Relaxed structures: HfGe2 on InGaAs2(001)

The contact is strained to fit the semiconductor's face, in one or more orientations, and the learned potential PET-MAD chose the terminations. DFT then relaxed each cell, with the semiconductor's middle held.

A periodic cell with two interfaces (As38Ga16Ge30Hf20In16), relaxed in r2SCAN:
120
Lattice="8.3083 0 0 0 8.3083 0 -0.8471 -2.5152 38.6765" pbc="T T T"
As 2.077 0 0
As 6.231 0 0
As 2.077 4.154 0
As 6.231 4.154 0
In 2.077 2.077 1.597
In 6.231 2.077 1.597
In 2.077 6.231 1.597
In 6.231 6.231 1.597
As 0 2.077 3.195
As 4.154 2.077 3.195
As 0 6.231 3.195
As 4.154 6.231 3.195
Ga 0 0 4.557
Ga 4.154 0 4.557
Ga 0 4.154 4.557
Ga 4.154 4.154 4.557
As 2.077 -0.002 5.923
As 6.231 4.15 5.854
As 6.231 -0.003 5.958
As 2.077 4.15 5.963
In 6.374 2.146 7.493
In 6.089 6.155 7.491
In 2.243 2.048 7.559
In 1.91 6.254 7.554
As 0.129 1.811 9.102
As 4.349 2.342 9.145
As -0.193 5.951 9.14
As 4.024 6.486 9.098
Ga 7.553 -0.239 10.36
Ga 4.915 0.219 10.362
Ga 0.055 3.803 10.529
Ga 4.095 4.493 10.523
As 2.078 4.139 12.166
As 7.096 2.585 12.448
As 5.365 5.687 12.444
As 0.406 -0.789 12.456
As 3.747 0.755 12.457
Hf 6.229 -0.018 13.336
Hf 1.26 1.647 13.383
Hf 4.606 3.281 13.418
Hf 7.856 4.992 13.417
Hf 2.893 6.627 13.383
Ge 4.567 -0.856 15.525
Ge 2.076 -0.018 15.53
Ge 7.894 0.822 15.524
Ge 5.411 1.633 15.529
Ge 2.907 2.469 15.528
Ge 0.431 3.319 15.527
Ge 3.724 4.953 15.529
Ge 1.247 5.806 15.529
Ge 7.05 6.641 15.528
Ge 6.231 4.136 15.553
Hf 0.411 -0.845 17.697
Hf 3.739 0.813 17.696
Hf 7.064 2.469 17.695
Hf 2.078 4.137 17.704
Hf 5.397 5.806 17.699
Ge 6.232 -0.015 18.467
Ge 1.247 1.645 18.463
Ge 4.569 3.306 18.459
Ge 7.892 4.969 18.456
Ge 2.905 6.633 18.46
Ge 4.568 -0.849 20.222
Ge -0.413 0.812 20.224
Ge 2.91 2.473 20.222
Ge 6.232 4.137 20.216
Ge 1.245 5.799 20.216
Hf 2.076 -0.019 20.978
Hf 5.402 1.644 20.968
Hf 0.419 3.306 20.974
Hf 3.733 4.968 20.977
Hf 7.067 6.628 20.98
Ge 6.22 -0.01 23.144
Ge 3.734 0.815 23.148
Ge 1.246 1.644 23.141
Ge 7.067 2.472 23.146
Ge 4.581 3.297 23.141
Ge 5.401 5.798 23.133
Ge 0.412 -0.851 23.153
Ge 2.083 4.138 23.153
Ge -0.404 4.973 23.157
Ge 2.898 6.621 23.16
Hf 4.56 -0.873 25.28
Hf -0.417 0.81 25.287
Hf 2.911 2.477 25.286
Hf 6.244 4.162 25.276
Hf 1.247 5.796 25.361
As 6.978 -1.666 26.243
As 2.041 0.004 26.221
As 0.452 3.282 26.219
As 3.828 4.951 26.248
As 5.401 1.645 26.412
In 5.528 -0.428 28.336
In 5.238 3.7 28.344
In 1.343 -1.064 28.521
In 1.124 4.347 28.525
As 3.436 -0.52 30.022
As 7.55 -0.367 30.005
As 3.218 3.645 30.012
As 7.334 3.801 30.018
Ga 3.3 1.577 31.372
Ga 7.468 1.7 31.368
Ga 3.362 5.732 31.398
Ga 7.408 5.858 31.395
As 1.229 1.639 32.749
As 5.385 1.639 32.743
As 1.23 5.793 32.726
As 5.386 5.793 32.799
In 1.23 -0.438 34.354
In 5.384 -0.438 34.354
In 1.23 3.716 34.354
In 5.384 3.716 34.354
As 3.307 -0.438 35.951
As 7.461 -0.438 35.951
As 3.307 3.716 35.951
As 7.461 3.716 35.951
Ga 3.307 1.639 37.314
Ga 7.461 1.639 37.314
Ga 3.307 5.793 37.314
Ga 7.461 5.793 37.314
